Relaxed structures: Sr3TiFe2O9

In Sr3TiFe2O9, every Ti atom was replaced by Zr, Ru or Hf. Each began in the structure of Sr3TiFe2O9, and the atoms and the lattice relaxed within its symmetry.

Sr3ZrFe2O9 (P4/mmm), spin-polarized, relaxed in PBEsol (VASP):
{"group": "P4/mmm", "cell": {"a": 3.966, "c": 11.514}, "sites": [["Fe", "2h", 0.5, 0.5, 0.1592], ["O", "1c", 0.5, 0.5, 0], ["O", "2e", 0, 0.5, 0.5], ["O", "2h", 0.5, 0.5, 0.318], ["O", "4i", 0, 0.5, 0.1602], ["Sr", "1a", 0, 0, 0], ["Sr", "2g", 0, 0, 0.3155], ["Zr", "1d", 0.5, 0.5, 0.5]]}

Sr3RuFe2O9 (P4/mmm), spin-polarized, relaxed in r2SCAN (VASP):
{"group": "P4/mmm", "cell": {"a": 3.879, "c": 11.693}, "sites": [["Fe", "2h", 0.5, 0.5, 0.1627], ["O", "1c", 0.5, 0.5, 0], ["O", "2e", 0, 0.5, 0.5], ["O", "2h", 0.5, 0.5, 0.3326], ["O", "4i", 0, 0.5, 0.1652], ["Ru", "1d", 0.5, 0.5, 0.5], ["Sr", "1a", 0, 0, 0], ["Sr", "2g", 0, 0, 0.3218]]}

Sr3HfFe2O9 (P4/mmm), spin-polarized, relaxed in PBEsol (VASP):
{"group": "P4/mmm", "cell": {"a": 3.95, "c": 11.48}, "sites": [["Fe", "2h", 0.5, 0.5, 0.16], ["Hf", "1d", 0.5, 0.5, 0.5], ["O", "1c", 0.5, 0.5, 0], ["O", "2e", 0, 0.5, 0.5], ["O", "2h", 0.5, 0.5, 0.3199], ["O", "4i", 0, 0.5, 0.1608], ["Sr", "1a", 0, 0, 0], ["Sr", "2g", 0, 0, 0.3174]]}
